Relaxed structures: Im-3m Nb(110) on I-42d CuBSe2(110)

15 cells of Nb(110) on 3 of CuBSe2(110), with [001] along [001]; the film is strained by −2.4% and −4.0% in the plane and +5.1% along its normal. The learned potential PET-MAD placed the film on the substrate, for up to three pairs of terminations. DFT then relaxed up to 6 Å on each side of the interface, with the rest of the substrate held and the rest of the film rigid, and the same atoms of each slab alone.

The interface (B30Cu30Nb75Se60), relaxed in r2SCAN+rVV10:
195
Lattice="-7.6281 5.8993 0 -3.0293 -11.7986 0 0 0 43.2" pbc="T T F"
Se -3.896 -10.848 6.92
Se -5.428 -4.949 6.92
Se -6.962 0.95 6.92
Se -9.337 -2.504 7.574
Se -3.241 -2.504 7.574
Se -4.774 3.395 7.574
B -3.562 -9.237 7.919
Cu -7.231 -6.086 7.851
B -5.095 -3.338 7.919
Cu -8.764 -0.186 7.851
Cu -2.669 -0.186 7.851
B -6.628 2.562 7.919
Cu -3.158 -11.577 9.084
Se -4.788 -8.182 9.116
Cu -4.691 -5.678 9.084
Se -6.321 -2.283 9.116
Cu -6.224 0.221 9.084
Se -7.854 3.617 9.116
B -6.765 -8.861 9.295
B -8.298 -2.961 9.295
B -2.203 -2.961 9.295
Se -8.476 -5.032 9.502
Se -2.381 -5.032 9.502
Se -3.914 0.868 9.502
Se -7.658 -7.98 10.995
Se -9.191 -2.08 10.995
Se -3.096 -2.081 10.995
Cu -3.761 -8.837 11.176
B -7.617 -5.904 11.174
B -1.522 -5.904 11.174
Cu -5.294 -2.938 11.176
B -3.055 -0.005 11.174
Cu -6.827 2.962 11.176
Se -5.625 -5.293 11.309
Se -7.158 0.606 11.309
Se -1.063 0.606 11.309
Se -8.669 -5.298 12.853
Se -2.573 -5.298 12.853
Se -4.106 0.601 12.853
B -4.562 -5.899 13.025
Cu -8.376 -2.95 13.025
Cu -2.281 -2.95 13.025
B -6.095 0 13.025
B 0 0 13.025
Cu -3.814 2.95 13.025
Se -4.644 -7.976 13.197
Se -6.177 -2.076 13.197
Se -7.71 3.823 13.197
Se -3.878 -10.925 14.718
Se -5.411 -5.026 14.718
Se -6.944 0.874 14.718
B -3.796 -8.849 14.89
Cu -7.61 -5.899 14.89
Cu -1.515 -5.899 14.89
B -5.329 -2.95 14.89
Cu -3.048 0 14.89
B -6.862 2.95 14.89
Se -9.435 -2.348 15.062
Se -3.34 -2.348 15.062
Se -4.873 3.551 15.062
Se -4.854 -8.248 16.582
Se -6.388 -2.348 16.582
Se -7.92 3.551 16.582
Cu -4.562 -5.899 16.754
B -8.376 -2.95 16.754
B -2.281 -2.95 16.754
Cu -6.095 0 16.754
Cu 0 0 16.754
B -3.814 2.95 16.754
Se -8.458 -5.026 16.926
Se -2.363 -5.026 16.926
Se -3.896 0.873 16.926
Se -7.692 -7.976 18.447
Se -9.225 -2.076 18.447
Se -3.129 -2.076 18.447
Cu -3.796 -8.849 18.619
B -7.61 -5.899 18.619
B -1.515 -5.899 18.619
Cu -5.329 -2.95 18.619
B -3.048 0 18.619
Cu -6.862 2.95 18.619
Se -5.621 -5.298 18.791
Se -7.154 0.601 18.791
Se -1.059 0.601 18.791
Se -8.688 -5.342 20.303
Se -2.565 -5.325 20.319
Se -4.1 0.598 20.298
B -6.067 -0.017 20.447
B -4.562 -5.934 20.482
Cu -2.366 -2.975 20.521
Cu -3.895 2.971 20.541
B -7.638 5.805 20.466
Se -6.365 -2.078 20.602
Se -7.77 3.769 20.646
Se -4.661 -7.999 20.677
Cu -8.777 -2.998 20.67
B -3.235 -8.98 21.734
B -5.011 -2.985 21.705
Se -3.773 -10.91 22.14
Se -5.294 -4.942 22.168
Cu -9.003 -0.066 22.227
Se -6.808 0.892 22.161
B -6.662 2.994 22.211
Cu -7.543 -5.857 22.335
Cu -3.031 0.13 22.417
Se -3.415 -2.231 22.491
Se -4.823 3.603 22.6
Se -9.454 -2.328 22.843
Se -7.766 3.419 24.115
Cu -6.054 0.517 24.436
Se -4.643 -7.231 24.532
Se -8.581 -5.065 24.52
Cu -0.833 -0.091 24.479
Cu -3.613 -3.304 24.61
Se -3.625 1.06 24.584
Se -6.091 -2.025 24.684
Se -9.028 0.284 24.655
B -9.28 -3.163 24.87
B -1.61 -3.52 25.014
B -6.436 -7.379 25.388
Nb -2.611 -7.628 26.436
Nb -7.446 1.842 26.526
Nb -4.791 2.62 26.454
Nb -2.683 -10.377 26.57
Nb -5.167 -5.649 26.579
Nb -7.638 -3.575 26.586
Nb -7.581 -0.87 26.578
Nb -4.898 -0.204 26.616
Nb -7.347 4.554 26.592
Nb -7.796 -6.36 26.716
Nb -2.241 0.571 26.707
Nb -5.185 -8.525 26.82
Nb -2.589 -4.761 26.772
Nb -5.011 -2.904 26.839
Nb -2.358 -2.071 26.758
Nb -3.841 -6.628 29.042
Nb -8.922 -2.68 29.011
Nb -6.202 0.825 29.008
Nb -6.073 3.563 29.017
Nb -3.917 -9.386 29.077
Nb -6.476 -7.447 29.107
Nb -9.018 -5.445 29.07
Nb -6.414 -4.666 29.081
Nb -1.074 -3.091 29.054
Nb -6.321 -1.882 29.093
Nb -3.624 -1.128 29.132
Nb -0.935 -0.329 29.098
Nb -8.828 0.045 29.062
Nb -3.577 1.616 29.08
Nb -3.758 -3.889 29.163
Nb -5.2 -8.407 31.532
Nb -2.56 -7.62 31.532
Nb -7.743 -6.441 31.532
Nb -5.103 -5.654 31.532
Nb -2.463 -4.867 31.532
Nb -10.285 -4.474 31.532
Nb -7.645 -3.688 31.532
Nb -5.005 -2.901 31.532
Nb -2.365 -2.115 31.532
Nb -7.548 -0.935 31.532
Nb -4.908 -0.148 31.532
Nb -2.268 0.639 31.532
Nb -7.451 1.818 31.532
Nb -4.811 2.605 31.532
Nb -7.353 4.571 31.532
Nb -3.931 -9.387 33.977
Nb -6.473 -7.42 33.977
Nb -3.833 -6.634 33.977
Nb -9.016 -5.454 33.977
Nb -6.376 -4.667 33.977
Nb -3.736 -3.881 33.977
Nb -1.096 -3.094 33.977
Nb -8.919 -2.701 33.977
Nb -6.279 -1.914 33.977
Nb -3.639 -1.128 33.977
Nb -0.999 -0.341 33.977
Nb -8.821 0.052 33.977
Nb -6.181 0.839 33.977
Nb -3.541 1.625 33.977
Nb -6.084 3.592 33.977
Nb -2.662 -10.369 36.302
Nb -5.205 -8.402 36.302
Nb -2.565 -7.616 36.302
Nb -7.748 -6.436 36.302
Nb -5.108 -5.649 36.302
Nb -2.468 -4.863 36.302
Nb -7.65 -3.683 36.302
Nb -5.01 -2.896 36.302
Nb -2.37 -2.11 36.302
Nb -7.553 -0.93 36.302
Nb -4.913 -0.143 36.302
Nb -2.273 0.643 36.302
Nb -7.456 1.823 36.302
Nb -4.816 2.61 36.302
Nb -7.358 4.576 36.302

The strained slab of Im-3m Nb(110) alone (Nb75), relaxed in r2SCAN+rVV10:
75
Lattice="-7.6281 5.8993 0 -3.0293 -11.7986 0 0 0 23.04" pbc="T T F"
Nb -2.695 -10.364 6.691
Nb -5.237 -8.397 6.691
Nb -2.597 -7.611 6.691
Nb -7.78 -6.431 6.691
Nb -5.14 -5.644 6.691
Nb -2.5 -4.858 6.691
Nb -7.683 -3.678 6.691
Nb -5.043 -2.891 6.691
Nb -2.403 -2.105 6.691
Nb -7.585 -0.925 6.691
Nb -4.945 -0.138 6.691
Nb -2.305 0.648 6.691
Nb -7.488 1.828 6.691
Nb -4.848 2.615 6.691
Nb -7.391 4.581 6.691
Nb -3.965 -9.381 9.064
Nb -6.508 -7.414 9.064
Nb -3.868 -6.628 9.064
Nb -9.05 -5.448 9.064
Nb -6.41 -4.662 9.064
Nb -3.77 -3.875 9.064
Nb -1.13 -3.088 9.064
Nb -8.953 -2.695 9.064
Nb -6.313 -1.909 9.064
Nb -3.673 -1.122 9.064
Nb -1.033 -0.335 9.064
Nb -8.856 0.058 9.064
Nb -6.216 0.845 9.064
Nb -3.576 1.631 9.064
Nb -6.119 3.598 9.064
Nb -2.694 -10.364 11.518
Nb -5.236 -8.398 11.518
Nb -2.596 -7.612 11.518
Nb -7.779 -6.432 11.518
Nb -5.139 -5.645 11.518
Nb -2.499 -4.858 11.518
Nb -7.682 -3.679 11.518
Nb -5.042 -2.892 11.518
Nb -2.402 -2.106 11.518
Nb -7.584 -0.926 11.518
Nb -4.944 -0.139 11.518
Nb -2.304 0.648 11.518
Nb -7.487 1.827 11.518
Nb -4.847 2.614 11.518
Nb -7.39 4.58 11.518
Nb -3.967 -9.378 13.963
Nb -6.51 -7.412 13.963
Nb -3.87 -6.625 13.963
Nb -9.052 -5.445 13.963
Nb -6.412 -4.658 13.963
Nb -3.772 -3.872 13.963
Nb -1.132 -3.085 13.963
Nb -8.955 -2.692 13.963
Nb -6.315 -1.905 13.963
Nb -3.675 -1.119 13.963
Nb -1.035 -0.332 13.963
Nb -8.858 0.061 13.963
Nb -6.218 0.848 13.963
Nb -3.578 1.634 13.963
Nb -6.12 3.601 13.963
Nb -2.699 -10.36 16.288
Nb -5.241 -8.393 16.288
Nb -2.601 -7.607 16.288
Nb -7.784 -6.427 16.288
Nb -5.144 -5.64 16.288
Nb -2.504 -4.854 16.288
Nb -7.687 -3.674 16.288
Nb -5.047 -2.887 16.288
Nb -2.407 -2.101 16.288
Nb -7.589 -0.921 16.288
Nb -4.949 -0.134 16.288
Nb -2.309 0.652 16.288
Nb -7.492 1.832 16.288
Nb -4.852 2.619 16.288
Nb -7.395 4.585 16.288
